Relaxed surfaces of Mg2Rh3Sb (P-3m1)

Miller indices refer to the conventional cell with roughly a = 4.5 Å, c = 5.4 Å. A slab's termination, or an adsorbate's site, needn't be the most stable one. Unless it was free, the lattice is the bulk crystal's, which may come from another functional.

A (11-20) slab (10 Mg, 15 Rh and 5 Sb atoms), relaxed in r2SCAN:
30
Lattice="5.3965 0 0 0 7.6626 0 0 0 23.1881" pbc="T T F"
Mg 0.868 1.275 7.021
Sb 2.698 3.831 7.045
Mg 4.528 6.387 7.021
Rh 0 3.831 7.286
Rh 3.584 1.339 7.354
Rh 1.813 6.324 7.354
Rh 0 0 9.364
Sb 2.698 0 9.372
Rh 1.852 2.572 9.409
Mg 4.593 2.558 9.4
Mg 0.803 5.104 9.4
Rh 3.544 5.091 9.409
Mg 0.811 1.265 11.594
Rh 3.534 1.272 11.594
Rh 0 3.831 11.594
Sb 2.698 3.831 11.594
Rh 1.862 6.391 11.594
Mg 4.586 6.398 11.594
Rh 0 0 13.824
Sb 2.698 0 13.816
Rh 1.852 2.572 13.779
Mg 4.593 2.558 13.788
Mg 0.803 5.104 13.788
Rh 3.544 5.091 13.779
Rh 3.584 1.339 15.834
Rh 1.813 6.324 15.834
Rh 0 3.831 15.902
Sb 2.698 3.831 16.143
Mg 0.868 1.275 16.167
Mg 4.528 6.387 16.167

A (01-12) slab (10 Mg, 15 Rh and 5 Sb atoms), relaxed in r2SCAN:
30
Lattice="4.424 0 0 0 9.3722 0 0 0 23.2953" pbc="T T F"
Mg 0 4.677 7.009
Sb 0 1.543 7.136
Mg 0 7.783 7.165
Rh 2.212 0.118 7.357
Rh 2.212 3.018 7.435
Rh 2.212 6.2 7.426
Rh 0 3.165 9.399
Mg 2.212 7.877 9.376
Mg 2.212 1.496 9.546
Sb 2.212 4.66 9.453
Rh 0 6.23 9.483
Rh 0 9.35 9.464
Mg 0 1.617 11.586
Rh 2.212 3.132 11.648
Rh 2.212 6.292 11.575
Sb 0 7.819 11.648
Mg 0 4.648 11.709
Rh 2.212 9.345 11.721
Mg 2.212 4.769 13.749
Rh 0 0.035 13.812
Sb 2.212 1.605 13.843
Rh 0 6.287 13.831
Rh 0 3.1 13.896
Mg 2.212 7.76 13.919
Rh 2.212 0.065 15.87
Rh 2.212 3.247 15.86
Rh 2.212 6.146 15.938
Mg 0 7.854 16.13
Sb 0 4.722 16.16
Mg 0 1.588 16.286

A (0001) slab (6 Mg, 9 Rh and 3 Sb atoms), relaxed in r2SCAN with the first 8 atoms held:
18
Lattice="4.424 0 0 -2.212 3.8313 0 0 0 29.499" pbc="T T F"
Rh 0 2.554 11.536
Mg 2.212 1.277 12.566
Rh 0 0 13.386
Mg 0 2.554 14.205
Rh 2.212 1.277 15.235
Sb 0 0 16.084
Rh 0 2.554 16.933
Mg 2.212 1.277 17.963
Mg 2.212 1.277 7.162
Rh 0 0 8.164
Mg 0 2.554 8.718
Rh 2.212 1.277 9.879
Sb 0 0 10.714
Rh 0 0 18.755
Mg 0 2.554 19.568
Rh 2.212 1.277 20.611
Sb 0 0 21.531
Rh 0 2.554 22.065

A (10-10) slab (8 Mg, 12 Rh and 4 Sb atoms), relaxed in r2SCAN:
24
Lattice="4.424 0 0 0 5.3965 0 0 0 28.3882" pbc="T T F"
Mg 0 4.512 7.128
Rh 0 1.759 7.428
Sb 2.212 2.615 8.346
Rh 2.212 5.275 8.441
Mg 0 0.763 9.748
Rh 0 3.522 9.764
Rh 2.212 1.856 11.013
Mg 2.212 4.563 10.976
Sb 0 2.692 12.267
Rh 0 5.385 12.297
Mg 2.212 0.814 13.545
Rh 2.212 3.541 13.572
Rh 0 1.855 14.816
Mg 0 4.582 14.843
Rh 2.212 0.011 16.091
Sb 2.212 2.704 16.121
Mg 0 0.833 17.412
Rh 0 3.54 17.376
Rh 2.212 1.874 18.624
Mg 2.212 4.633 18.64
Rh 0 0.121 19.947
Sb 0 2.781 20.042
Rh 2.212 3.638 20.96
Mg 2.212 0.885 21.26
